Relaxed point defects in BaIn2O4 (P21/c)

Each is one defect in a periodic cell, named by the atoms that it adds and removes. Nearby atoms may have rearranged, and its site needn't be the most stable one. Unless it was free, the lattice is the bulk crystal's, which may come from another functional.

One interstitial Cu atom (Ba16CuIn32O64, charge -1), loosely relaxed in r2SCAN:
113
Lattice="0 -11.6942 0 10.4237 -5.8471 -0.0104 -4.9525 0 13.6042" pbc="T T T"
O 6.525 -15.061 0.236
O 6.538 -9.295 0.243
In 5.688 -7.407 0.502
O 3.838 -5.451 0.634
O 9.222 -16.366 0.731
In 5.54 -13.189 0.724
O 9.2 -10.572 0.7
Ba 9.317 -13.195 0.804
Ba 9.359 -7.336 0.832
In 2.524 -13.106 0.941
O 4.086 -11.389 0.928
In 2.505 -7.292 0.932
O 1.387 -8.974 1.563
O 1.279 -3.049 1.584
O 1.41 -5.83 2.023
O 1.489 -11.691 2.081
O 6.582 -6.972 2.369
Cu 4.639 -6.045 2.385
O 6.57 -12.936 2.504
In -0.031 -10.256 2.538
In -0.143 -4.415 2.519
Ba 7.057 -16.024 2.572
O 3.785 -13.98 2.626
Ba 6.852 -10.304 2.619
In 2.833 -4.213 2.649
In 2.998 -10.189 2.651
O 3.72 -8.151 2.832
O 9.093 -8.68 3.146
O 9.22 -14.5 3.172
O -1.23 -11.593 3.616
O -1.27 -5.739 3.649
In 4.944 -13.144 4.202
O 4.1 -11.117 4.235
Ba 1.045 -7.329 4.151
In 7.953 -7.326 4.221
O 4.028 -5.287 4.208
Ba 0.993 -1.467 4.194
In 8.013 -13.199 4.276
O 1.364 -9.971 4.343
O 1.318 -4.096 4.315
In 4.846 -7.419 4.532
O 6.48 -14.669 4.722
O 6.458 -8.842 4.748
O 6.567 -11.959 5.25
O 6.512 -6.125 5.256
O 3.902 -14.341 5.921
In 5.462 -10.299 5.899
In 5.445 -4.384 5.853
Ba -1.314 -10.288 5.972
Ba -1.348 -4.394 5.961
O -1.262 -1.743 6.032
In 2.428 -10.276 6.097
O 3.93 -8.532 6.113
O -1.264 -7.652 6.068
In 2.419 -4.422 6.059
O 1.449 -12.147 6.532
O 1.434 -6.302 6.499
O 4.028 -11.309 7.102
O 4.023 -5.451 7.056
O 6.725 -15.797 7.535
In 3.045 -13.165 7.545
O 6.73 -9.943 7.557
In 2.987 -7.264 7.632
In 0.023 -13.167 7.731
Ba 6.823 -13.152 7.654
O 1.556 -9.1 7.713
In 0.014 -7.332 7.727
Ba 6.837 -7.292 7.673
O 1.567 -3.251 7.681
O -1.076 -5.631 8.349
O -1.083 -11.468 8.362
O -1.01 -2.894 8.837
O -1 -8.735 8.892
O 4.091 -13.462 9.304
In -2.525 -10.204 9.335
O 4.128 -7.575 9.331
O 1.464 -6.418 9.325
In -2.522 -4.365 9.343
Ba 4.46 -16.068 9.391
O 1.385 -12.277 9.39
In 0.534 -10.266 9.413
Ba 4.459 -10.193 9.405
In 0.532 -4.425 9.373
O 6.715 -11.805 9.96
O 6.729 -5.954 9.966
O -3.698 -8.872 10.412
O -3.68 -3.034 10.455
In 2.478 -13.202 10.971
Ba -1.412 -13.13 10.971
In 5.539 -13.131 11.044
O 1.637 -9.337 10.982
Ba -1.431 -7.283 11.021
In 2.531 -7.343 10.951
O -1.072 -4.655 11.023
O 1.597 -3.503 10.988
O -1.083 -10.505 11.085
In 5.574 -7.283 11.082
O 4.002 -11.684 11.491
O 4.049 -5.812 11.527
O 4.098 -14.399 12.019
O 4.109 -8.538 12.047
In 2.999 -10.257 12.613
O 1.442 -6.148 12.56
In 2.998 -4.4 12.633
O 1.426 -12.032 12.68
Ba -3.802 -10.169 12.757
O -3.721 -7.033 12.839
Ba -3.747 -4.371 12.801
In -0.02 -4.316 12.774
In -0.049 -10.279 12.86
O -3.687 -1.116 12.862
O -1.021 -2.468 13.318
O -1.007 -8.388 13.369

One interstitial Cu atom (Ba16CuIn32O64, charge +2, atomic moments summing to 0.9 μB), loosely relaxed in r2SCAN:
113
Lattice="0 -11.6942 0 10.4237 -5.8471 -0.0104 -4.9525 0 13.6042" pbc="T T T"
O 6.504 -15.059 0.256
O 6.522 -9.187 0.285
In 5.514 -13.19 0.74
O 9.191 -10.495 0.739
In 5.454 -7.317 0.744
O 9.076 -16.478 0.814
Ba 9.263 -13.167 0.865
O 3.971 -11.352 0.906
O 4.053 -5.543 0.854
In 2.5 -13.19 0.964
In 2.486 -7.292 0.963
Ba 8.785 -7.688 1.067
O 1.451 -9.103 1.548
O 1.411 -3.227 1.547
O 0.988 -11.927 1.713
O 1.477 -5.923 2.124
O 6.564 -12.941 2.483
O 6.564 -7.068 2.477
O 3.809 -14.013 2.617
In -0.075 -10.287 2.586
Ba 6.853 -10.346 2.648
In 3.074 -10.124 2.592
O 3.882 -8.133 2.57
In -0.05 -4.459 2.56
In 2.981 -4.359 2.634
Ba 6.882 -4.443 2.613
O 9.196 -14.544 3.172
O 9.147 -8.795 3.336
O -1.223 -5.821 3.587
O -1.26 -11.631 3.672
O 4.161 -11.107 4.11
In 4.957 -13.135 4.187
O 1.479 -10.089 4.199
Ba 1.045 -7.378 4.239
In 4.945 -7.263 4.199
O 4.094 -5.267 4.185
Ba 1.013 -1.491 4.155
In 8.018 -13.222 4.279
In 7.995 -7.361 4.343
O 1.383 -4.118 4.311
O 6.461 -14.646 4.713
O 6.423 -8.789 4.711
O 6.576 -11.914 5.204
O 6.535 -6.078 5.232
In 5.456 -10.227 5.849
O 3.901 -14.311 5.899
O 3.859 -8.457 5.903
Ba -1.314 -4.447 5.943
In 5.436 -4.368 5.851
Ba -1.364 -10.28 5.963
In 2.427 -10.266 6.057
O -1.219 -7.632 6.057
In 2.427 -4.397 6.072
O -1.261 -1.774 6.107
O 1.455 -12.136 6.512
O 1.444 -6.265 6.564
O 4.036 -11.271 7.029
O 4.027 -5.401 7.084
O 6.742 -15.761 7.488
In 3.055 -13.14 7.521
O 6.7 -9.906 7.539
In 3.052 -7.269 7.54
Ba 6.844 -7.258 7.632
In 0.045 -13.166 7.745
Ba 6.797 -13.09 7.653
O 1.62 -9.079 7.693
In 0.026 -7.31 7.746
O 1.582 -3.224 7.694
O -1.053 -11.456 8.364
O -1.093 -5.623 8.392
O -0.942 -8.745 8.886
O -0.979 -2.891 8.881
O 4.098 -13.416 9.284
In -2.514 -10.175 9.252
In -2.535 -4.315 9.317
Ba 4.467 -16.044 9.44
O 1.387 -12.268 9.412
In 0.535 -10.272 9.398
Ba 4.437 -10.16 9.357
O 4.006 -7.452 9.394
In 0.527 -4.401 9.406
O 1.331 -6.427 9.48
O 6.74 -5.905 9.921
O 6.706 -11.716 10.009
O -3.667 -8.743 10.261
O -3.712 -2.993 10.423
Ba -1.371 -7.191 10.949
In 2.501 -13.175 10.961
Ba -1.4 -13.092 10.981
In 5.532 -13.078 11.035
O 1.599 -9.4 11.026
In 2.413 -7.409 11.005
In 5.557 -7.251 11.006
O 1.673 -3.52 10.975
O -1.082 -10.468 11.119
O -1.08 -4.595 11.11
O 4.005 -11.614 11.473
O 4.479 -5.617 11.876
O 4.07 -14.311 12.047
O 4.034 -8.436 12.048
Ba -3.303 -9.848 12.529
In 2.994 -10.243 12.632
In 2.976 -4.345 12.629
O 1.427 -11.993 12.742
O 1.506 -6.184 12.688
Ba -3.786 -4.37 12.729
O -3.596 -1.054 12.776
In 0.027 -10.22 12.851
O -3.711 -7.042 12.858
In -0.036 -4.346 12.857
O -1.042 -8.351 13.311
O -1.026 -2.476 13.339
Cu -4.951 -11.692 13.601

One interstitial C atom (Ba16CIn32O64, charge +2), loosely relaxed in r2SCAN:
113
Lattice="0 -11.6942 0 10.4237 -5.8471 -0.0104 -4.9525 0 13.6042" pbc="T T T"
O 7.755 -8.902 0.032
O 6.463 -15.231 0.31
O 9.293 -10.433 0.557
O 9.219 -16.182 0.773
In 5.444 -13.354 0.769
Ba 9.199 -13.224 0.784
In 5.444 -7.088 0.795
O 3.978 -5.475 0.849
In 2.472 -13.105 0.986
O 3.938 -11.422 1.002
In 2.45 -7.279 1.001
Ba 9.476 -7.027 1.03
O 1.416 -8.998 1.589
O 1.382 -3.112 1.612
O 1.468 -5.813 2.085
O 1.406 -11.71 2.151
O 6.562 -12.826 2.416
O 6.61 -7.058 2.437
Ba 6.885 -10.168 2.513
O 3.917 -14.032 2.586
In -0.053 -10.173 2.625
O 3.868 -8.174 2.636
In 3.024 -4.313 2.626
Ba 6.923 -16.089 2.693
In 2.951 -10.183 2.684
In 0.013 -4.342 2.661
O 9.145 -8.652 3.136
O 9.154 -14.455 3.178
O 9.103 -11.533 3.443
O -1.247 -11.578 3.621
In 4.937 -13.079 4.198
In 7.974 -13.115 4.221
Ba 1.016 -7.286 4.225
In 4.932 -7.263 4.24
O 4.114 -5.245 4.183
Ba 1.065 -13.152 4.287
O 3.998 -11.115 4.279
O 1.364 -9.896 4.333
In 8.013 -7.333 4.289
O 1.4 -4.087 4.339
O 6.438 -14.576 4.748
O 6.454 -8.795 4.671
O 6.541 -11.855 5.181
O 6.55 -6.059 5.213
O 3.862 -14.277 5.909
In 5.443 -10.183 5.873
In 5.435 -4.35 5.861
Ba -1.36 -10.209 5.977
O 3.921 -8.425 5.958
O -1.275 -7.523 6.006
Ba -1.415 -4.419 5.952
In 2.456 -10.233 6.059
In 2.429 -4.38 6.109
O -1.245 -1.765 6.071
O 1.444 -6.236 6.536
O 1.432 -12.064 6.575
O 4.043 -11.222 7.121
O 4.03 -5.413 7.083
O 6.712 -15.757 7.532
In 3.037 -13.087 7.538
O 6.726 -9.871 7.53
Ba 6.759 -13.091 7.648
O 1.528 -9.029 7.595
In 3.017 -7.272 7.587
In -0.015 -7.278 7.687
Ba 6.806 -7.217 7.667
O 1.558 -3.198 7.703
In 0.013 -13.149 7.764
O -1.108 -11.448 8.381
O -1.154 -5.61 8.357
O -1.016 -8.719 8.809
O -0.995 -2.868 8.916
O 4.083 -13.487 9.278
In 0.509 -10.22 9.256
O 1.356 -6.423 9.302
In 0.472 -4.44 9.333
In -2.57 -4.307 9.333
Ba 4.451 -16.115 9.446
O 1.392 -12.247 9.403
In -2.556 -10.161 9.353
O 4.059 -7.546 9.408
Ba 4.423 -10.194 9.49
O 6.647 -11.717 10.031
O 6.654 -5.873 10.007
O -3.713 -8.774 10.378
O -3.688 -2.977 10.465
O 1.882 -9.302 10.628
In 2.475 -13.49 10.829
In 2.37 -7.265 10.918
O 1.7 -3.788 10.934
Ba -1.362 -13.029 11.043
Ba -1.474 -7.296 10.958
In 5.486 -13.087 11.072
O -1.128 -10.358 11.11
In 5.609 -7.266 11.123
O -1.117 -4.667 11.059
O 3.762 -11.785 11.584
O 3.95 -6.103 11.76
O 4.147 -14.557 11.95
In 2.047 -10.797 12.163
O 1.207 -12.766 12.436
O 4.66 -9.054 12.418
O 1.316 -6.212 12.631
Ba -3.872 -10.086 12.742
In 2.975 -4.469 12.696
Ba -3.417 -4.385 12.784
In -0.022 -4.354 12.757
O -3.778 -7.047 12.899
O -3.689 -1.026 12.893
In -0.323 -10.155 13.052
C 3.94 -9.473 13.407
O -0.977 -8.208 13.415
O -1.148 -2.598 13.366

One interstitial C atom (Ba16CIn32O64, charge +4), loosely relaxed in r2SCAN:
113
Lattice="0 -11.6942 0 10.4237 -5.8471 -0.0104 -4.9525 0 13.6042" pbc="T T T"
O 6.625 -15.15 0.238
O 6.456 -9.207 0.282
O 9.99 -16.92 0.551
In 5.723 -13.219 0.647
C 0.571 -11.869 0.655
O 9.147 -10.418 0.72
Ba 9.287 -13.072 0.763
In 5.373 -7.348 0.795
O 3.918 -11.405 0.944
Ba 8.686 -7.646 0.89
O 3.988 -5.541 0.905
In 2.428 -7.318 0.951
In 2.809 -13.319 1.178
O 1.472 -9.171 1.562
O 1.48 -3.193 1.55
O 1.166 -11.97 1.802
O 1.396 -5.927 2.071
O 6.54 -12.921 2.485
O 6.562 -7.058 2.48
In -0.072 -4.408 2.534
In 3.145 -10.08 2.621
O 3.9 -8.098 2.556
Ba 6.876 -10.327 2.673
In -0.028 -10.15 2.727
In 2.955 -4.463 2.673
Ba 6.746 -4.407 2.676
O 3.92 -14.182 2.754
O 9.065 -14.501 2.946
O 9.166 -8.695 3.217
O -1.27 -11.573 3.51
O -1.23 -5.764 3.602
O 4.158 -11.118 4.127
In 8.04 -13.203 4.249
In 4.99 -13.119 4.249
O 1.499 -10.045 4.21
In 4.968 -7.271 4.233
O 4.111 -5.302 4.208
Ba 0.974 -1.543 4.238
Ba 1.057 -7.286 4.269
In 8.01 -7.319 4.276
O 1.377 -4.16 4.3
O 6.467 -8.772 4.745
O 6.504 -14.624 4.774
O 6.603 -11.891 5.221
O 6.588 -6.041 5.227
O 3.907 -14.31 5.917
In 5.471 -10.204 5.875
O 3.85 -8.463 5.852
In 5.44 -4.362 5.864
Ba -1.416 -10.303 6.023
O -1.171 -7.673 5.992
Ba -1.362 -4.415 5.972
O -1.207 -1.732 6.028
In 2.432 -10.249 6.07
In 2.427 -4.392 6.076
O 1.444 -12.102 6.513
O 1.436 -6.239 6.569
O 4.042 -11.267 7.019
O 4.028 -5.418 7.047
O 6.716 -15.799 7.541
In 3.048 -13.118 7.502
In 3.047 -7.281 7.502
O 6.676 -9.853 7.593
In 0.038 -13.152 7.73
Ba 6.841 -13.068 7.666
O 1.603 -9.065 7.675
In 0.013 -7.298 7.728
Ba 6.834 -7.215 7.659
O 1.579 -3.2 7.674
O -1.127 -11.507 8.405
O -1.161 -5.636 8.38
O -0.959 -8.759 8.841
O -0.995 -2.893 8.835
O 4.108 -7.572 9.248
Ba 4.466 -15.998 9.33
O 4.079 -13.372 9.281
In -2.521 -10.172 9.305
O 1.362 -12.225 9.379
In 0.525 -10.241 9.385
Ba 4.402 -10.202 9.362
O 1.317 -6.414 9.419
In 0.492 -4.41 9.364
In -2.558 -4.269 9.372
O 6.651 -11.627 10.061
O -3.719 -11.643 10.216
O -3.637 -8.661 10.211
O -3.583 -2.851 10.582
In 2.502 -13.158 10.887
Ba -1.297 -13.099 10.948
In 2.425 -7.36 10.939
Ba -1.354 -7.196 10.937
O 1.594 -3.414 10.908
In 5.52 -13.07 11.003
O 1.611 -9.345 10.989
In 5.441 -7.238 10.964
O -1.109 -10.446 11.122
O -1.065 -4.593 11.105
O 3.886 -5.838 11.441
O 3.959 -11.696 11.55
O 4.15 -14.452 12.025
O 4.093 -8.537 11.997
In 2.858 -4.37 12.382
Ba -3.506 -9.843 12.472
In 2.924 -10.234 12.591
O 1.393 -11.967 12.679
O 1.371 -6.179 12.747
Ba -3.855 -4.376 12.743
In -0.071 -10.216 12.884
O -3.765 -7.07 12.856
In -0.079 -4.417 12.904
O -1.122 -8.368 13.321
O -0.903 -2.457 13.333
O -3.934 -0.873 13.272

One interstitial C atom (Ba16CIn32O64, atomic moments summing to 1.4 μB), loosely relaxed in r2SCAN:
113
Lattice="0 -11.6942 0 10.4237 -5.8471 -0.0104 -4.9525 0 13.6042" pbc="T T T"
O 6.455 -15.03 0.254
O 6.526 -9.078 0.268
O 9.134 -16.354 0.74
O 9.215 -10.517 0.719
Ba 9.199 -13.184 0.806
In 5.505 -7.261 0.775
Ba 9.204 -7.325 0.826
O 4.028 -5.514 0.947
In 5.345 -13.278 1.007
In 2.402 -13.099 0.969
O 3.927 -11.335 0.987
In 2.465 -7.284 0.998
O 1.357 -8.986 1.581
O 1.368 -3.119 1.634
O 1.395 -11.704 2.117
O 1.464 -5.838 2.107
In -0.116 -10.238 2.546
O 6.529 -6.991 2.538
In -0.1 -4.407 2.547
Ba 6.902 -16.084 2.626
O 3.889 -14.019 2.629
O 6.526 -12.899 2.637
Ba 6.871 -10.266 2.578
O 3.832 -8.179 2.634
In 2.938 -10.18 2.663
In 2.965 -4.326 2.653
O 9.155 -14.476 3.159
O 9.137 -8.654 3.158
O -1.284 -11.557 3.661
O -1.281 -5.716 3.65
O 4.06 -11.108 4.234
Ba 1.012 -7.309 4.217
In 4.927 -7.26 4.213
O 4.056 -5.245 4.234
Ba 0.978 -1.499 4.198
In 8.005 -13.181 4.314
In 4.948 -13.109 4.287
O 1.358 -9.918 4.306
In 7.985 -7.333 4.276
O 1.354 -4.11 4.325
O 6.453 -8.809 4.698
O 6.485 -14.654 4.785
O 6.551 -11.925 5.308
O 6.525 -6.093 5.261
O 3.898 -14.29 5.899
In 5.457 -10.201 5.877
O 3.901 -8.433 5.918
In 5.468 -4.376 5.899
Ba -1.303 -10.28 6.012
In 2.433 -10.234 6.045
Ba -1.332 -4.408 5.987
O -1.219 -7.62 6.078
In 2.44 -4.405 6.056
O -1.273 -1.751 6.085
O 1.431 -12.106 6.448
O 1.452 -6.266 6.554
O 4.024 -11.218 7.071
O 4.029 -5.392 7.083
In 3.044 -13.086 7.483
In 3.047 -7.274 7.548
O 6.774 -15.808 7.579
O 6.736 -9.888 7.558
O 1.578 -3.21 7.648
In 0.058 -13.161 7.733
Ba 6.817 -13.13 7.704
O 1.595 -9.07 7.677
Ba 6.827 -7.24 7.668
In 0.042 -7.325 7.761
O -1.077 -5.619 8.396
O -1.034 -11.487 8.458
O -0.945 -8.756 8.905
O -0.95 -2.884 8.901
O 4.246 -13.454 9.162
O 1.598 -12.24 9.18
O 4.127 -7.546 9.291
Ba 4.49 -16.078 9.434
In 0.581 -10.284 9.426
In -2.48 -10.184 9.405
Ba 4.445 -10.189 9.418
O 1.385 -6.46 9.403
In 0.548 -4.436 9.386
In -2.512 -4.321 9.353
O 6.741 -11.747 10.024
O 6.719 -5.903 10.034
O -3.687 -2.997 10.445
O -3.614 -8.812 10.466
In 2.676 -13.347 10.669
O 1.869 -3.624 10.787
Ba -1.47 -13.123 11.048
O 1.689 -9.343 10.961
In 2.5 -7.34 10.977
Ba -1.364 -7.241 11.006
In 5.607 -13.093 11.114
In 5.539 -7.268 11.073
O -1.021 -4.594 11.119
O -1.03 -10.48 11.166
O 3.933 -11.731 11.493
O 3.981 -5.863 11.578
O 4.179 -14.447 11.983
O 1.105 -12.62 11.96
O 4.126 -8.57 12.02
In 2.987 -10.204 12.645
In 2.939 -4.378 12.625
O 1.385 -6.11 12.726
Ba -3.872 -10.17 12.784
Ba -3.807 -4.299 12.811
O -3.747 -6.944 12.929
In -0.099 -4.358 12.936
O -3.785 -1.134 12.898
C 1.397 -11.94 13.002
In -0.12 -10.118 13.003
O -1.051 -8.265 13.377
O -1.132 -2.51 13.425

One interstitial C atom (Ba16CIn32O64, charge -2), loosely relaxed in r2SCAN:
113
Lattice="0 -11.6942 0 10.4237 -5.8471 -0.0104 -4.9525 0 13.6042" pbc="T T T"
O 6.473 -15.081 0.175
O 6.584 -9.162 0.154
In 5.555 -13.203 0.56
C 4.091 -11.542 0.623
O 9.126 -16.425 0.683
O 9.204 -10.543 0.683
In 5.573 -7.341 0.653
Ba 9.306 -13.19 0.786
Ba 9.291 -7.373 0.775
In 2.515 -13.105 0.945
In 2.515 -7.296 0.997
O 4.096 -5.592 0.951
O 1.224 -8.908 1.581
O 1.28 -3.049 1.587
O 4.335 -10.77 1.764
O 1.452 -5.783 2.004
O 1.385 -11.649 2.117
O 6.476 -12.993 2.508
In -0.195 -10.281 2.489
Ba 6.84 -10.303 2.509
O 6.41 -7.076 2.512
In -0.129 -4.394 2.503
Ba 6.783 -4.41 2.57
In 2.911 -4.33 2.644
O 3.636 -14.045 2.794
In 2.758 -10.075 2.898
O 3.475 -8.034 2.89
O 9.063 -14.551 3.122
O 9.095 -8.677 3.145
O 9.132 -11.625 3.522
O 9.056 -17.447 3.587
Ba 0.947 -7.291 4.139
In 7.915 -13.19 4.184
In 4.867 -13.101 4.187
In 7.919 -7.363 4.234
In 4.865 -7.258 4.231
Ba 0.991 -1.506 4.156
O 4.004 -5.218 4.253
O 1.263 -4.145 4.325
O 1.178 -9.907 4.435
O 3.802 -11.151 4.497
O 6.421 -14.659 4.739
O 6.382 -8.836 4.669
O 6.466 -11.902 5.168
O 6.478 -6.1 5.234
Ba -1.374 -10.235 5.889
In 5.388 -10.221 5.884
Ba -1.385 -4.438 5.867
In 5.404 -4.371 5.869
O 3.879 -14.316 5.97
O 3.904 -8.475 5.996
O -1.322 -7.555 5.997
In 2.412 -4.416 6.029
O -1.32 -1.797 6.042
In 2.408 -10.311 6.09
O 1.423 -12.179 6.491
O 1.446 -6.314 6.481
O 3.989 -5.407 7.088
O 4.019 -11.266 7.184
O 6.69 -15.779 7.539
O 6.75 -9.933 7.515
In 3.01 -13.129 7.569
Ba 6.759 -13.12 7.586
In 3.011 -7.278 7.563
Ba 6.795 -7.276 7.634
O 1.537 -3.249 7.646
In -0.006 -13.174 7.704
O 1.552 -9.093 7.674
In -0.007 -7.293 7.669
O -1.069 -11.437 8.26
O -1.011 -5.537 8.273
O -1.04 -8.696 8.767
O -0.979 -2.835 8.939
O 4.158 -13.454 9.27
O 1.465 -12.266 9.296
In 0.536 -10.262 9.308
In -2.519 -10.203 9.294
O 4.137 -7.578 9.27
O 1.439 -6.454 9.326
In -2.475 -4.356 9.322
Ba 4.465 -16.055 9.41
Ba 4.524 -10.183 9.41
In 0.575 -4.415 9.361
O -3.603 -6.001 9.912
O 6.759 -5.973 9.957
O -3.648 -3.033 10.428
O -3.664 -8.913 10.464
O 1.781 -3.519 10.848
In 2.598 -13.185 10.897
O -1.025 -10.446 10.897
O 1.59 -9.34 10.941
In 2.503 -7.367 10.94
Ba -1.384 -7.325 10.967
In 5.559 -7.282 11.041
O -0.972 -4.735 11.008
Ba -1.416 -13.102 11.073
In 5.639 -13.127 11.063
O 4.176 -11.644 11.471
O 3.982 -5.857 11.495
O 4.167 -14.397 12.019
O 4.096 -8.576 11.957
O 1.674 -12.094 12.516
In 3.018 -10.293 12.579
O 1.414 -6.16 12.644
In 2.98 -4.378 12.573
In -0.005 -10.201 12.714
Ba -3.71 -10.222 12.828
Ba -3.749 -4.313 12.797
O -3.633 -6.982 12.857
In -0.093 -4.463 12.866
O -3.818 -1.181 12.872
O -1.233 -2.78 13.295
O -1.015 -8.317 13.368

One interstitial C atom (Ba16CIn32O64, charge -1, atomic moments summing to 0.7 μB), loosely relaxed in r2SCAN:
113
Lattice="0 -11.6942 0 10.4237 -5.8471 -0.0104 -4.9525 0 13.6042" pbc="T T T"
O 6.457 -15.076 0.244
O 6.54 -9.017 0.296
O 9.12 -16.372 0.745
O 9.215 -10.518 0.727
Ba 9.206 -13.182 0.794
Ba 9.184 -7.344 0.809
In 5.504 -7.243 0.772
In 5.413 -13.242 0.939
In 2.424 -13.092 0.988
O 3.814 -11.245 0.964
In 2.46 -7.283 1.007
O 4.022 -5.518 0.962
O 1.309 -8.967 1.584
O 1.353 -3.107 1.646
O 1.354 -11.711 2.12
O 1.456 -5.826 2.103
In -0.145 -10.247 2.546
Ba 6.875 -16.061 2.642
O 3.882 -14.017 2.627
Ba 6.863 -10.291 2.567
O 6.483 -6.958 2.567
In -0.115 -4.403 2.551
O 6.509 -12.937 2.692
In 2.904 -10.173 2.664
O 3.767 -8.161 2.673
In 2.95 -4.315 2.656
O 9.14 -14.473 3.154
O 9.109 -8.651 3.159
O -1.319 -11.546 3.683
O -1.29 -5.714 3.656
O 4.045 -11.1 4.239
Ba 0.997 -7.313 4.201
In 4.904 -7.26 4.224
Ba 0.954 -1.497 4.183
In 7.991 -13.179 4.317
In 4.94 -13.112 4.286
O 1.336 -9.914 4.31
In 7.955 -7.329 4.276
O 4.034 -5.232 4.252
O 1.331 -4.104 4.325
O 6.442 -8.826 4.676
O 6.496 -14.67 4.833
O 6.541 -11.931 5.335
O 6.491 -6.123 5.301
O 3.895 -14.281 5.901
In 5.463 -10.199 5.884
O 3.906 -8.426 5.932
In 5.463 -4.385 5.922
Ba -1.312 -10.269 6.014
In 2.436 -10.233 6.03
Ba -1.338 -4.407 5.976
In 2.44 -4.403 6.04
O -1.225 -7.615 6.075
O -1.286 -1.746 6.085
O 1.427 -12.098 6.428
O 1.458 -6.269 6.532
O 4.024 -11.199 7.077
O 4.013 -5.371 7.107
In 3.045 -13.069 7.487
O 6.775 -15.825 7.602
O 6.753 -9.883 7.563
In 3.046 -7.265 7.562
O 1.559 -3.202 7.614
In 0.062 -13.156 7.72
Ba 6.827 -13.144 7.705
O 1.587 -9.064 7.656
In 0.048 -7.32 7.747
Ba 6.838 -7.24 7.713
O -1.047 -5.601 8.379
O -1.019 -11.482 8.454
O -0.958 -8.743 8.886
O -0.937 -2.863 8.913
O 4.278 -13.465 9.143
O 1.635 -12.224 9.133
O 4.162 -7.547 9.284
In 0.587 -10.277 9.41
In -2.468 -10.193 9.42
Ba 4.465 -10.188 9.425
O 1.424 -6.461 9.366
In 0.576 -4.428 9.369
In -2.484 -4.321 9.359
Ba 4.504 -16.09 9.456
O -3.635 -5.92 10.017
O 6.742 -5.91 10.069
O -3.599 -8.824 10.488
O -3.662 -3.009 10.457
In 2.698 -13.326 10.667
O 1.958 -3.644 10.72
O 1.703 -9.313 10.9
In 2.513 -7.346 10.969
Ba -1.338 -7.248 11.008
Ba -1.42 -13.116 11.075
In 5.634 -13.097 11.112
O -1.007 -10.453 11.149
In 5.555 -7.289 11.087
O -0.971 -4.597 11.093
O 4.004 -11.737 11.472
O 3.989 -5.893 11.595
O 1.125 -12.674 11.902
O 4.21 -14.463 12
O 4.127 -8.621 12.016
In 2.934 -10.268 12.642
In 2.942 -4.385 12.615
O 1.367 -6.118 12.693
Ba -3.836 -10.192 12.812
Ba -3.842 -4.299 12.827
O -3.727 -6.933 12.928
In -0.119 -4.367 12.947
O -3.786 -1.154 12.915
C 1.369 -11.939 12.991
In -0.1 -10.119 13.011
O -1.056 -8.258 13.381
O -1.152 -2.542 13.434

One interstitial C atom (Ba16CIn32O64, charge +1, atomic moments summing to 0.7 μB), loosely relaxed in r2SCAN:
113
Lattice="0 -11.6942 0 10.4237 -5.8471 -0.0104 -4.9525 0 13.6042" pbc="T T T"
O 6.457 -15.055 0.281
O 6.47 -9.131 0.265
O 9.176 -16.338 0.741
O 9.181 -10.532 0.718
Ba 9.248 -13.203 0.842
In 5.498 -7.252 0.799
Ba 9.217 -7.309 0.844
In 2.41 -13.108 0.934
O 4.066 -11.356 0.869
O 4.026 -5.5 0.949
In 2.464 -7.259 0.987
In 5.321 -13.382 1.102
O 1.391 -8.98 1.569
O 1.37 -3.115 1.629
O 1.493 -11.678 2.092
O 1.455 -5.84 2.11
O 6.576 -7.004 2.521
In -0.099 -4.41 2.542
O 3.891 -14.012 2.643
Ba 6.867 -10.279 2.588
In -0.063 -10.237 2.553
In 2.99 -10.16 2.648
O 3.892 -8.175 2.585
Ba 6.955 -16.104 2.651
O 6.551 -12.908 2.651
In 2.968 -4.331 2.658
O 9.185 -14.497 3.19
O 9.149 -8.664 3.155
O -1.224 -11.589 3.632
O -1.266 -5.728 3.649
O 4.11 -11.101 4.196
Ba 1.027 -7.299 4.237
In 4.95 -7.258 4.205
O 4.069 -5.256 4.225
Ba 1.014 -1.496 4.19
In 8.023 -13.187 4.326
In 4.968 -13.106 4.31
O 1.401 -9.914 4.287
In 8.011 -7.34 4.275
O 1.37 -4.111 4.326
O 6.462 -8.795 4.708
O 6.492 -14.65 4.791
O 6.56 -6.07 5.231
O 6.57 -11.918 5.317
O 3.9 -14.292 5.896
In 5.458 -10.198 5.871
O 3.895 -8.431 5.902
In 5.471 -4.379 5.887
Ba -1.303 -10.287 6
Ba -1.329 -4.413 5.991
In 2.427 -10.224 6.051
O -1.21 -7.629 6.089
In 2.44 -4.402 6.068
O -1.266 -1.755 6.083
O 1.426 -12.099 6.459
O 1.447 -6.255 6.576
O 4.018 -11.219 7.055
O 4.038 -5.402 7.071
In 3.042 -13.085 7.467
In 3.052 -7.277 7.538
O 6.767 -15.807 7.573
O 6.714 -9.881 7.559
Ba 6.824 -7.235 7.641
In 0.05 -13.162 7.733
Ba 6.815 -13.128 7.701
O 1.598 -9.071 7.696
O 1.592 -3.204 7.671
In 0.037 -7.324 7.774
O -1.112 -5.631 8.41
O -1.041 -11.485 8.45
O -0.945 -8.761 8.919
O -0.967 -2.894 8.883
O 4.237 -13.442 9.158
O 1.566 -12.245 9.221
O 4.09 -7.553 9.304
In -2.543 -4.318 9.342
Ba 4.499 -16.081 9.412
In 0.57 -10.281 9.422
In -2.491 -10.183 9.39
Ba 4.423 -10.197 9.414
O 1.349 -6.442 9.426
In 0.523 -4.429 9.391
O 6.683 -11.722 10.04
O 6.711 -5.902 10.024
O -3.712 -2.991 10.441
O -3.619 -8.802 10.457
In 2.673 -13.378 10.626
O 1.791 -3.59 10.845
O 1.622 -9.337 11.019
In 2.472 -7.319 10.983
Ba -1.407 -7.202 10.973
Ba -1.514 -1.455 11.036
In 5.584 -13.094 11.122
In 5.516 -7.258 11.06
O -1.059 -4.578 11.124
O -1.034 -10.527 11.161
O 3.822 -11.758 11.533
O 3.973 -5.84 11.561
O 4.161 -14.45 11.961
O 4.101 -8.54 12.025
O 1.038 -12.636 12.052
In 2.987 -10.16 12.649
In 2.945 -4.379 12.645
O 1.395 -6.117 12.741
Ba -3.878 -10.173 12.766
Ba -3.794 -4.29 12.807
In -0.156 -10.007 12.931
O -3.783 -6.934 12.934
In -0.09 -4.371 12.918
O -3.793 -1.138 12.885
C 1.411 -12.05 13.044
O -1.061 -8.188 13.339
O -1.12 -2.521 13.427
